Relaxed structures from a DFT study of the reaction SiH3(g) + H* → SiH4(g) (abstraction by a radical) at a surface C atom at a step's edge on H-covered 4H-SiC(0001) with bilayer steps

They can include metastable forms and reference structures, such as a clean host or a free molecule. Learned potentials proposed many of the starting structures, and made any amorphous part.

A slab (C80H67Si81, net moment 1 μB), relaxed in r2SCAN+rVV10 with the first 96 atoms held:
228
Lattice="12.2996 0 0 0 21.3035 0 0 0 22.5" pbc="T T F"
H 0 1.775 6
H 3.075 1.775 6
H 6.15 1.775 6
H 9.225 1.775 6
H 1.537 4.438 6
H 4.612 4.438 6
H 7.687 4.438 6
H 10.762 4.438 6
H 0 7.101 6
H 3.075 7.101 6
H 6.15 7.101 6
H 9.225 7.101 6
H 1.537 9.764 6
H 4.612 9.764 6
H 7.687 9.764 6
H 10.762 9.764 6
H 0 12.427 6
H 3.075 12.427 6
H 6.15 12.427 6
H 9.225 12.427 6
H 1.537 15.09 6
H 4.612 15.09 6
H 7.687 15.09 6
H 10.762 15.09 6
H 0 17.753 6
H 3.075 17.753 6
H 6.15 17.753 6
H 9.225 17.753 6
H 1.537 20.416 6
H 4.612 20.416 6
H 7.687 20.416 6
H 10.762 20.416 6
C 0 1.775 7.08
C 3.075 1.775 7.08
C 6.15 1.775 7.08
C 9.225 1.775 7.08
C 1.537 4.438 7.08
C 4.612 4.438 7.08
C 7.687 4.438 7.08
C 10.762 4.438 7.08
C 0 7.101 7.08
C 3.075 7.101 7.08
C 6.15 7.101 7.08
C 9.225 7.101 7.08
C 1.537 9.764 7.08
C 4.612 9.764 7.08
C 7.687 9.764 7.08
C 10.762 9.764 7.08
C 0 12.427 7.08
C 3.075 12.427 7.08
C 6.15 12.427 7.08
C 9.225 12.427 7.08
C 1.537 15.09 7.08
C 4.612 15.09 7.08
C 7.687 15.09 7.08
C 10.762 15.09 7.08
C 0 17.753 7.08
C 3.075 17.753 7.08
C 6.15 17.753 7.08
C 9.225 17.753 7.08
C 1.537 20.416 7.08
C 4.612 20.416 7.08
C 7.687 20.416 7.08
C 10.762 20.416 7.08
Si 0 0 7.707
Si 3.075 0 7.707
Si 6.15 0 7.707
Si 9.225 0 7.707
Si 1.537 2.663 7.707
Si 4.612 2.663 7.707
Si 7.687 2.663 7.707
Si 10.762 2.663 7.707
Si 0 5.326 7.707
Si 3.075 5.326 7.707
Si 6.15 5.326 7.707
Si 9.225 5.326 7.707
Si 1.537 7.989 7.707
Si 4.612 7.989 7.707
Si 7.687 7.989 7.707
Si 10.762 7.989 7.707
Si 0 10.652 7.707
Si 3.075 10.652 7.707
Si 6.15 10.652 7.707
Si 9.225 10.652 7.707
Si 1.537 13.315 7.707
Si 4.612 13.315 7.707
Si 7.687 13.315 7.707
Si 10.762 13.315 7.707
Si 0 15.978 7.707
Si 3.075 15.978 7.707
Si 6.15 15.978 7.707
Si 9.225 15.978 7.707
Si 1.537 18.641 7.707
Si 4.612 18.641 7.707
Si 7.687 18.641 7.707
Si 10.762 18.641 7.707
C 0 0.007 9.546
C 3.075 0.007 9.546
C 6.15 0.007 9.546
C 9.225 0.007 9.546
C 1.538 2.65 9.578
C 4.612 2.65 9.578
C 7.687 2.65 9.578
C 10.762 2.65 9.578
C 0 5.298 9.601
C 3.075 5.298 9.601
C 6.15 5.298 9.601
C 9.225 5.298 9.601
C 1.537 7.968 9.603
C 4.613 7.967 9.602
C 7.687 7.969 9.603
C 10.762 7.969 9.603
C 0.001 10.645 9.609
C 3.075 10.634 9.606
C 6.149 10.645 9.609
C 9.225 10.645 9.609
C 1.532 13.324 9.597
C 4.617 13.323 9.598
C 7.687 13.321 9.596
C 10.762 13.321 9.595
C 0 15.995 9.601
C 3.075 15.994 9.601
C 6.15 15.995 9.601
C 9.225 15.995 9.6
C 1.538 18.677 9.65
C 4.612 18.677 9.65
C 7.687 18.677 9.65
C 10.762 18.677 9.65
Si 0 1.757 10.172
Si 3.075 1.757 10.172
Si 6.15 1.757 10.172
Si 9.225 1.757 10.172
Si 1.538 4.402 10.23
Si 4.612 4.401 10.23
Si 7.687 4.401 10.23
Si 10.762 4.402 10.23
Si 0 7.067 10.234
Si 3.075 7.067 10.234
Si 6.15 7.067 10.234
Si 9.225 7.067 10.234
Si 1.536 9.743 10.245
Si 4.614 9.742 10.244
Si 7.687 9.745 10.244
Si 10.762 9.745 10.244
Si 3.074 12.423 10.196
Si 6.152 12.428 10.21
Si 9.225 12.429 10.206
Si 12.297 12.428 10.21
Si 1.537 15.102 10.218
Si 4.613 15.102 10.217
Si 7.687 15.1 10.214
Si 10.762 15.101 10.214
Si 0 17.772 10.245
Si 3.075 17.772 10.245
Si 6.15 17.772 10.245
Si 9.225 17.772 10.245
Si 1.538 20.497 10.258
Si 4.612 20.497 10.258
Si 7.687 20.497 10.258
Si 10.762 20.497 10.258
H 6.152 12.463 11.702
H 9.225 12.463 11.698
H 12.297 12.464 11.702
H 1.538 15.094 11.708
H 4.613 15.095 11.709
H 7.687 15.092 11.705
H 10.762 15.092 11.705
H 0 17.736 11.736
H 3.075 17.735 11.737
H 6.15 17.736 11.736
H 9.225 17.735 11.736
C 0 1.589 12.048
C 3.075 1.589 12.048
C 6.15 1.589 12.048
C 9.225 1.589 12.048
C 1.538 4.296 12.117
C 4.613 4.296 12.117
C 7.687 4.296 12.117
C 10.762 4.296 12.117
C 0.001 6.996 12.122
C 3.075 6.995 12.122
C 6.15 6.995 12.122
C 9.225 6.994 12.121
C 1.539 9.64 12.12
C 4.613 9.638 12.119
C 7.688 9.638 12.12
C 10.762 9.638 12.12
Si 1.538 0.521 12.347
Si 4.612 0.521 12.347
Si 7.687 0.521 12.347
Si 10.762 0.521 12.347
H 1.545 10.658 12.537
H 4.61 10.658 12.532
H 7.688 10.653 12.542
H 10.761 10.653 12.541
Si 0 3.366 12.719
Si 3.075 3.366 12.719
Si 6.15 3.366 12.719
Si 9.225 3.366 12.719
Si 1.538 6.088 12.735
Si 4.613 6.088 12.735
Si 7.688 6.088 12.735
Si 10.763 6.088 12.735
Si 0.001 8.774 12.751
Si 3.075 8.773 12.751
Si 6.15 8.773 12.751
Si 9.225 8.772 12.75
H 3.281 12.699 13.16
H 1.538 21.204 13.699
H 4.612 21.204 13.699
H 7.687 21.204 13.699
H 10.762 21.204 13.699
H 0 3.353 14.209
H 3.075 3.353 14.209
H 6.15 3.353 14.209
H 9.225 3.353 14.209
H 1.538 6.096 14.226
H 4.612 6.095 14.226
H 7.688 6.095 14.226
H 10.762 6.096 14.226
H 0.001 8.777 14.242
H 3.077 8.776 14.242
H 6.149 8.777 14.242
H 9.225 8.775 14.241
Si 3.497 12.959 14.611
H 4.953 12.993 14.886
H 2.882 14.257 14.971
H 2.869 11.867 15.394
